Relaxed surfaces of LaSr3Al2Ta2O12 (Pn-3m)

Miller indices refer to the conventional cell with roughly a = 7.8 Å. A slab's termination, or an adsorbate's site, needn't be the most stable one. Unless it was free, the lattice is the bulk crystal's, which may come from another functional.

A (111) slab (12 Al, 6 La, 72 O, 18 Sr and 12 Ta atoms, net moment 2 μB), relaxed in r2SCAN with the first 44 atoms held:
120
Lattice="11.036 0 0 5.518 9.5574 0 0 0 29.1562" pbc="T T F"
Al 5.518 3.186 12.325
Al 11.036 3.186 12.325
Al 8.277 7.965 12.325
Al 13.795 7.965 12.325
O 4.183 2.415 13.44
O 6.853 2.415 13.44
O 9.7 2.392 13.424
O 12.371 2.392 13.424
O 5.518 4.728 13.44
O 11.036 4.751 13.408
O 6.922 7.205 13.424
O 9.632 7.182 13.408
O 12.44 7.182 13.408
O 15.15 7.205 13.424
O 8.257 9.518 13.424
O 13.815 9.518 13.424
La 0 0 13.452
Sr 5.518 0 13.452
Sr 2.759 4.779 13.452
Sr 8.277 4.779 13.452
Ta 2.759 1.593 14.578
Ta 8.277 1.593 14.578
Ta 5.518 6.372 14.578
Ta 11.036 6.372 14.578
O 1.335 0.771 15.716
O 4.183 0.794 15.732
O 6.853 0.794 15.732
O 9.7 0.771 15.716
O 2.779 3.225 15.732
La 5.518 3.186 15.704
O 8.257 3.225 15.732
Sr 11.036 3.186 15.704
O 4.114 5.538 15.732
O 6.922 5.538 15.732
O 9.632 5.561 15.749
O 12.44 5.561 15.749
O 5.518 8.015 15.716
Sr 8.277 7.965 15.704
O 11.036 7.992 15.749
Sr 13.795 7.965 15.704
Al 0 0 16.831
Al 5.518 0 16.831
Al 2.759 4.779 16.831
Al 8.277 4.779 16.831
Al 8.287 1.573 8.012
Al 5.506 6.39 8.012
O 8.2 3.113 8.942
Sr 11.216 3.214 8.881
O 6.796 5.544 8.942
Sr 13.628 7.868 8.944
Sr 8.391 8.106 8.881
O 7 0.782 8.999
O 4.262 0.904 8.998
O 9.645 0.878 8.974
O 2.914 3.239 8.998
O 9.65 5.571 9.045
O 4.177 5.671 8.999
O 5.583 7.914 8.974
O 1.413 0.816 9.087
La 5.291 3.055 9.113
O 12.375 5.581 9.076
O 11.021 7.927 9.076
Ta 0.02 0.012 9.998
Ta 8.258 4.768 9.969
Ta 13.773 4.803 10.04
Ta 11.046 9.527 10.04
La 10.97 6.333 10.98
Sr 2.725 1.573 11.079
Sr 8.302 1.593 11.202
O 5.545 1.664 11.232
O 12.387 3.949 11.237
O 4.213 3.97 11.232
O 6.851 3.955 11.23
O 9.683 3.971 11.222
Sr 5.53 6.393 11.202
O 8.281 6.4 11.222
O 9.614 8.753 11.237
O 11.013 1.569 11.328
O 13.781 6.405 11.279
O 12.437 8.732 11.279
O 15.154 8.749 11.279
O 6.866 8.753 11.328
O 6.833 3.945 17.729
Sr 2.781 1.606 17.917
O 5.459 1.552 17.9
O 11.086 1.557 17.928
O 4.074 3.952 17.9
O 12.378 4.055 17.86
O 13.755 6.329 17.874
O 9.701 8.692 17.86
O 12.359 8.748 17.874
O 6.891 8.822 17.928
O 15.225 8.79 17.921
O 9.592 3.982 17.982
O 8.244 6.316 17.982
La 11.008 6.356 18
Sr 8.303 1.614 18.088
Sr 5.549 6.384 18.088
Ta 13.747 7.937 19.112
Ta 5.589 3.227 19.15
Ta 11.056 3.176 19.17
Ta 8.278 7.986 19.17
O 7.033 2.461 20.037
O 5.648 4.861 20.037
O 2.991 0.144 20.134
O 1.62 2.518 20.134
O 10.987 4.854 20.142
O 9.697 7.088 20.142
O 12.294 7.098 20.091
O 15.163 7.202 20.11
La 16.308 9.415 20.101
O 13.819 9.531 20.11
Sr 5.737 0.151 20.196
O 9.922 2.18 20.246
Sr 2.999 4.893 20.196
O 6.849 7.503 20.246
Sr 8.182 4.724 20.327
O 4.255 2.456 20.399
Al 2.837 1.638 21.046
Al 11.016 6.36 21.256

A (111) slab (12 Al, 6 La, 72 O, 18 Sr and 12 Ta atoms), relaxed in r2SCAN with the first 40 atoms held:
120
Lattice="11.036 0 0 5.518 9.5574 0 0 0 28.0739" pbc="T T F"
Al 2.759 1.593 12.325
Al 8.277 1.593 12.325
Al 5.518 6.372 12.325
Al 11.036 6.372 12.325
O 1.404 0.81 13.408
O 4.114 0.833 13.424
O 6.922 0.833 13.424
O 9.632 0.81 13.408
O 2.779 3.146 13.424
O 8.257 3.146 13.424
O 4.183 5.578 13.424
O 6.853 5.578 13.424
O 9.7 5.601 13.44
O 12.371 5.601 13.44
O 5.518 7.937 13.408
O 11.036 7.914 13.44
La 5.518 3.186 13.452
Sr 11.036 3.186 13.452
Sr 8.277 7.965 13.452
Sr 13.795 7.965 13.452
Ta 0 0 14.578
Ta 5.518 0 14.578
Ta 2.759 4.779 14.578
Ta 8.277 4.779 14.578
Sr 2.759 1.593 15.704
O 5.518 1.644 15.716
Sr 8.277 1.593 15.704
O 11.036 1.621 15.749
O 4.183 3.957 15.716
O 6.853 3.957 15.716
O 9.7 3.98 15.732
O 12.371 3.98 15.732
Sr 5.518 6.372 15.704
O 8.297 6.411 15.732
La 11.036 6.372 15.704
O 13.775 6.411 15.732
O 6.922 8.747 15.749
O 9.632 8.724 15.732
O 12.44 8.724 15.732
O 15.15 8.747 15.749
Al 11.029 0.002 7.856
Al 8.299 4.78 7.868
Al 13.781 4.788 7.872
Al 11.028 9.55 8.048
Sr 5.51 6.343 8.843
O 5.645 1.538 8.911
O 12.278 8.592 8.882
O 9.606 8.866 8.862
O 11.144 1.51 9.002
Sr 2.751 1.626 8.968
Sr 8.296 1.645 8.971
O 4.044 3.929 8.959
O 9.591 3.951 8.984
O 6.923 4.103 8.984
O 12.409 4.128 9.012
O 8.431 6.311 8.99
O 13.906 6.306 8.991
O 6.741 8.687 9.011
O 15.165 8.912 8.985
La 11.029 6.311 9.111
Ta 5.522 3.214 9.993
Ta 11.039 3.157 10.013
Ta 8.239 7.964 10.002
Ta 13.825 7.959 10.001
O 12.391 7.09 11.136
O 9.759 7.219 11.125
O 2.684 0.038 11.166
O 8.217 0.03 11.17
O 4.151 2.329 11.191
O 9.664 2.284 11.186
O 1.417 2.388 11.202
O 6.928 2.416 11.203
O 5.463 4.801 11.2
O 10.971 4.848 11.154
O 6.897 7.127 11.195
O 4.222 7.25 11.179
Sr 5.524 0.015 11.317
Sr 2.769 4.763 11.27
Sr 8.263 4.776 11.274
La 5.518 9.554 11.287
Al 5.523 3.195 16.976
Al 11.012 3.172 16.96
Al 8.241 7.991 16.985
Al 13.741 7.959 16.97
O 12.251 7.201 17.68
O 2.881 0.055 17.789
O 9.57 2.464 17.831
O 11.106 4.779 17.817
O 6.787 2.256 17.863
O 12.283 2.262 17.908
O 5.753 4.801 17.851
O 15.044 7.003 17.896
O 9.56 7.101 17.882
O 6.762 7.358 17.89
O 4.13 2.569 18.02
O 13.88 9.479 17.973
Sr 8.35 4.825 18.216
Sr 11 9.535 18.157
La 16.489 9.554 18.233
Sr 2.736 4.712 18.299
Ta 2.664 1.538 19.242
Ta 8.257 1.64 19.211
Ta 5.562 6.246 19.232
Ta 11.076 6.355 19.21
O 4.727 7.895 19.863
O 1.45 0.333 20.037
O 9.797 1.104 20.142
O 7.863 3.265 20.088
O 12.635 5.857 20.093
O 10.953 7.996 20.112
O 6.929 0.761 20.217
O 4.189 0.952 20.201
La 5.495 2.913 20.226
O 2.354 3.071 20.247
O 4.497 5.008 20.161
O 9.815 5.384 20.177
O 7.026 6.151 20.311
Sr 10.99 3.251 20.389
Sr 8.53 8.004 20.372
Sr 13.43 8.134 20.539

A (100) slab (8 Al, 4 La, 48 O, 12 Sr and 8 Ta atoms, net moment 3.8 μB), relaxed in r2SCAN with the first 40 atoms held:
80
Lattice="7.8036 0 0 0 7.8036 0 0 0 29.3586" pbc="T T F"
O 0.014 0.014 11.722
O 3.888 3.888 11.722
O 3.888 0.014 11.818
La 1.951 1.951 11.77
Sr 5.853 1.951 11.77
O 0.014 3.888 11.818
Sr 1.951 5.853 11.77
Sr 5.853 5.853 11.77
Ta 0 0 13.721
O 1.999 0.014 13.707
Al 3.902 0 13.721
O 3.888 1.903 13.707
O 0.014 1.999 13.707
Al 0 3.902 13.721
O 1.903 3.888 13.707
Ta 3.902 3.902 13.721
O 5.901 3.916 13.735
O 7.79 5.804 13.735
O 3.916 5.901 13.735
O 5.804 7.79 13.735
O 7.79 3.916 15.624
O 3.916 7.79 15.624
Sr 1.951 1.951 15.672
Sr 5.853 1.951 15.672
O 3.916 3.916 15.72
Sr 1.951 5.853 15.672
La 5.853 5.853 15.672
O 7.79 7.79 15.72
Al 0 0 17.623
O 1.903 0.014 17.637
Ta 3.902 0 17.623
O 0.014 1.903 17.637
O 3.888 1.999 17.637
Ta 0 3.902 17.623
O 1.999 3.888 17.637
Al 3.902 3.902 17.623
O 5.804 3.916 17.609
O 3.916 5.804 17.609
O 7.79 5.901 17.609
O 5.901 7.79 17.609
O 7.746 3.96 7.843
O 3.96 7.746 7.843
Sr 1.951 1.951 7.884
Sr 5.853 1.951 7.892
O 4.041 4.041 7.902
Sr 1.951 5.853 7.892
O 7.664 7.664 7.902
La 5.853 5.853 8.04
O 1.897 0.02 9.798
Ta 3.896 0.005 9.802
O 0.02 1.897 9.798
O 3.882 2.005 9.798
Ta 0.005 3.896 9.802
O 2.005 3.882 9.798
Al 3.915 3.915 9.752
Al 7.79 7.79 9.752
O 5.823 3.92 9.869
O 3.92 5.823 9.869
O 7.785 5.882 9.869
O 5.882 7.785 9.869
O 0.021 0.021 19.559
O 3.881 3.881 19.559
O 7.748 3.958 19.565
O 3.958 7.748 19.565
Sr 5.853 1.951 19.716
Sr 1.951 5.853 19.716
Sr 5.853 5.853 19.676
La 1.951 1.951 19.867
O 2.009 0.012 21.392
Al 3.892 0.01 21.406
O 3.889 1.893 21.392
O 0.012 2.009 21.392
Al 0.01 3.892 21.406
O 1.893 3.889 21.392
Ta 3.982 3.982 21.53
Ta 7.724 7.724 21.53
O 5.797 0.001 21.575
O 5.908 3.901 21.575
O 0.001 5.797 21.575
O 3.901 5.908 21.575

A (110) slab (8 Al, 4 La, 48 O, 12 Sr and 8 Ta atoms, net moment 4 μB), relaxed in r2SCAN with the first 32 atoms held:
80
Lattice="7.8036 0 0 0 11.036 0 0 0 26.7442" pbc="T T F"
Sr 1.951 0 12.003
La 5.853 0 12.003
O 5.804 2.739 12.003
Ta 0 2.759 12.003
O 1.999 2.779 12.003
Al 3.902 2.759 12.003
La 1.951 5.518 12.003
Sr 5.853 5.518 12.003
Ta 0 8.277 12.003
O 1.999 8.257 12.003
Al 3.902 8.277 12.003
O 5.804 8.297 12.003
O 3.916 1.404 13.338
O 3.888 4.114 13.338
O 3.888 6.922 13.338
O 3.916 9.632 13.338
O 7.79 1.335 13.406
O 0.014 4.183 13.406
O 0.014 6.853 13.406
O 7.79 9.7 13.406
O 5.901 0 14.742
O 1.903 5.518 14.742
Al 0 0 14.762
O 1.903 0 14.781
Ta 3.902 0 14.762
Sr 1.951 2.759 14.762
Sr 5.853 2.759 14.762
Al 0 5.518 14.762
Ta 3.902 5.518 14.762
O 5.901 5.518 14.781
Sr 1.951 8.277 14.762
Sr 5.853 8.277 14.762
O 3.913 1.448 7.999
O 3.89 4.07 7.999
O 3.89 6.966 7.999
O 3.913 9.588 7.999
Ta 3.879 0 9.101
Sr 5.644 2.744 9.073
Sr 2.16 2.774 9.073
Ta 3.925 5.518 9.101
Sr 2.16 8.262 9.073
Sr 5.644 8.292 9.073
O 1.836 0 9.318
O 5.968 5.518 9.318
O 5.976 0 9.354
O 1.827 5.518 9.354
Al 0.01 0 9.457
Al 7.794 5.518 9.457
O 7.787 1.361 10.646
O 0.017 4.157 10.646
O 0.017 6.879 10.646
O 7.787 9.675 10.646
O 3.964 1.364 10.751
O 3.84 4.154 10.751
O 3.84 6.882 10.751
O 3.964 9.672 10.751
O 0.047 1.346 16.084
O 7.757 4.171 16.084
O 7.757 6.864 16.084
O 0.047 9.689 16.084
O 3.887 1.373 16.167
O 3.916 4.145 16.167
O 3.916 6.891 16.167
O 3.887 9.663 16.167
Al 3.902 2.759 17.332
Al 3.902 8.277 17.332
O 5.762 2.744 17.463
O 2.042 2.774 17.463
O 2.042 8.262 17.463
O 5.762 8.292 17.463
La 1.682 0 17.577
La 6.122 5.518 17.577
Sr 5.97 0 17.716
Ta 0 2.759 17.651
Sr 1.834 5.518 17.716
Ta 0 8.277 17.651
O 0.095 1.282 18.754
O 7.708 4.236 18.754
O 7.708 6.799 18.754
O 0.095 9.754 18.754

A (210) slab (12 Al, 6 La, 72 O, 18 Sr and 12 Ta atoms, net moment 1.9 μB), relaxed in r2SCAN with the first 60 atoms held:
120
Lattice="7.8036 0 0 0 17.4494 0 0 0 28.7855" pbc="T T F"
O 3.888 0.863 12.142
O 0.014 0.907 12.228
Ta 0 5.235 12.191
O 1.999 5.216 12.185
Al 3.902 5.235 12.191
O 5.804 5.254 12.198
O 3.916 9.606 12.241
O 7.79 9.563 12.155
Al 0 13.96 12.191
O 1.903 13.953 12.21
Ta 3.902 13.96 12.191
O 5.901 13.966 12.173
O 3.888 3.527 13.03
O 0.014 3.44 13.073
Sr 1.951 7.852 13.064
La 5.853 7.852 13.064
O 3.888 12.178 13.098
O 0.014 12.264 13.055
Sr 1.951 16.577 13.064
Sr 5.853 16.577 13.064
Al 0 1.745 13.936
Ta 3.902 1.745 13.936
O 1.903 1.751 13.917
O 3.916 6.098 13.887
Ta 0 10.47 13.936
O 1.999 10.488 13.943
Al 3.902 10.47 13.936
O 5.804 10.451 13.93
O 0.014 14.798 13.899
O 5.901 1.739 13.955
O 7.79 6.141 13.973
O 3.888 14.841 13.986
O 7.79 0.049 14.8
Sr 1.951 4.362 14.809
Sr 5.853 4.362 14.809
O 7.79 8.675 14.818
O 3.916 8.762 14.775
La 1.951 13.087 14.809
Sr 5.853 13.087 14.809
O 3.916 17.413 14.843
O 7.79 2.583 15.644
O 3.888 11.333 15.632
O 3.916 2.626 15.731
Al 0 6.98 15.681
O 1.903 6.973 15.7
Ta 3.902 6.98 15.681
O 5.901 6.986 15.662
O 0.014 11.376 15.718
Ta 0 15.704 15.681
O 1.999 15.686 15.675
Al 3.902 15.704 15.681
O 5.804 15.723 15.688
O 0.014 5.284 16.545
O 3.888 13.996 16.52
Sr 1.951 0.872 16.554
La 5.853 0.872 16.554
O 3.888 5.198 16.588
Sr 1.951 9.597 16.554
Sr 5.853 9.597 16.554
O 0.014 13.91 16.563
O 7.735 13.756 7.945
Ta 0.041 12.108 8.827
O 2.006 12.147 8.771
O 5.805 12.182 8.836
O 7.706 16.36 8.771
Al 3.919 12.085 8.911
Sr 1.886 14.899 9.188
La 6.085 14.821 9.357
O 7.79 10.262 9.547
O 3.905 10.404 9.598
O 0.094 1.746 9.692
Ta 7.797 0.008 10.301
O 1.934 8.671 10.507
O 0.002 12.928 10.525
O 3.884 13.017 10.468
O 2.028 17.395 10.483
O 5.771 17.423 10.487
O 0.064 4.228 10.607
Ta 3.875 8.719 10.565
O 5.854 8.685 10.569
Al 7.801 8.716 10.566
Al 3.901 17.33 10.595
Sr 5.961 2.67 11.124
La 1.684 2.665 11.204
Sr 1.959 11.307 11.277
Sr 5.856 11.288 11.256
O 7.753 15.579 11.292
O 3.918 15.679 11.3
O 3.929 6.969 11.407
O 7.756 7.101 11.467
O 1.874 12.206 17.271
Al 7.8 12.291 17.33
O 3.961 16.684 17.339
O 1.967 3.573 17.355
O 5.833 3.579 17.431
O 0.084 7.726 17.442
O 5.949 12.167 17.359
O 7.776 16.672 17.384
Al 3.892 3.54 17.479
Ta 7.8 3.531 17.457
O 3.839 7.613 17.488
Ta 3.927 12.077 17.598
La 1.941 6.068 18.149
O 3.894 10.299 18.067
O 3.956 1.865 18.159
Sr 5.862 6.114 18.215
O 7.791 1.796 18.334
Sr 2.179 14.753 18.516
Sr 5.623 14.777 18.501
O 1.896 0.153 19.049
O 5.914 0.181 19.014
Al 0.011 0.049 19.056
O 3.759 4.51 19.114
O 0.11 4.552 19.127
O 3.884 13.122 19.11
Ta 3.884 0.046 19.32
Sr 2.071 2.641 19.956
Sr 5.718 2.608 19.967
O 3.919 15.788 19.955
O 3.903 1.287 20.75
